Relaxed crystal structures

La4MgMo2O12 (P-1), relaxed in r2SCAN+U:
{"group": "P-1", "cell": {"a": 5.608, "b": 5.841, "c": 7.922, "alpha": 91.18, "beta": 91.96, "gamma": 90.88}, "sites": [["La", "2i", 0.0351, 0.5611, 0.2553], ["La", "2i", 0.4932, 0.0668, 0.263], ["Mg", "1a", 0, 0, 0], ["Mo", "1b", 0, 0, 0.5], ["Mo", "1e", 0.5, 0.5, 0], ["O", "2i", 0.0932, 0.0316, 0.7499], ["O", "2i", 0.1627, 0.277, 0.455], ["O", "2i", 0.215, 0.297, 0.0561], ["O", "2i", 0.294, 0.8288, 0.4511], ["O", "2i", 0.3021, 0.7843, 0.0582], ["O", "2i", 0.3904, 0.5226, 0.7755]]}

La4MgMo2O12 (P-1), relaxed in r2SCAN+U:
{"group": "P-1", "cell": {"a": 5.615, "b": 5.644, "c": 9.258, "alpha": 90.77, "beta": 107.33, "gamma": 119.16}, "sites": [["La", "2i", 0.2633, 0.1234, 0.3966], ["La", "2i", 0.4258, 0.7168, 0.134], ["Mg", "1a", 0, 0, 0], ["Mo", "2i", 0.1532, 0.5762, 0.734], ["O", "2i", 0.026, 0.7102, 0.8752], ["O", "2i", 0.1451, 0.2879, 0.8654], ["O", "2i", 0.178, 0.8928, 0.6312], ["O", "2i", 0.2653, 0.6999, 0.3712], ["O", "2i", 0.3205, 0.4546, 0.6295], ["O", "2i", 0.4278, 0.1432, 0.1296]]}

VMo2O6 (P42/mnm), relaxed in r2SCAN+U:
{"group": "P4_2/mnm", "cell": {"a": 4.587, "c": 9.382}, "sites": [["V", "2a", 0, 0, 0], ["Mo", "4e", 0, 0, 0.333], ["O", "4f", 0.2933, 0.2933, 0], ["O", "8j", 0.3047, 0.3047, 0.3365]]}

VMo2O6 (Pmn21), relaxed in r2SCAN+U:
{"group": "Pmn2_1", "cell": {"a": 9.372, "b": 4.588, "c": 4.602}, "sites": [["V", "2a", 0, 0.2474, 0], ["Mo", "4b", 0.1667, 0.75, 0.4911], ["O", "2a", 0, 0.5508, 0.6923], ["O", "2a", 0, 0.9648, 0.2817], ["O", "4b", 0.1625, 0.4525, 0.1832], ["O", "4b", 0.1648, 0.0581, 0.7975]]}

V2Mo2O11 (Pnma), relaxed in r2SCAN+U:
{"group": "Pnma", "cell": {"a": 8.577, "b": 6.61, "c": 15.969}, "sites": [["Mo", "4c", 0.7627, 0.25, 0.1278], ["Mo", "4c", 0.6763, 0.25, 0.9075], ["V", "4c", 0.2132, 0.25, 0.1443], ["V", "4c", 0.1115, 0.25, 0.8183], ["O", "4c", 0.7933, 0.25, 1.0158], ["O", "4c", 0.5676, 0.25, 0.131], ["O", "4c", 0.4993, 0.25, 0.9507], ["O", "4c", 1.0223, 0.25, 0.1437], ["O", "4c", 0.93, 0.25, 0.8469], ["O", "4c", 0.7783, 0.25, 0.2573], ["O", "4c", 0.6206, 0.25, 0.7914], ["O", "8d", 0.7959, 0.5366, 0.1421], ["O", "8d", 0.7198, 0.5284, 0.9056]]}
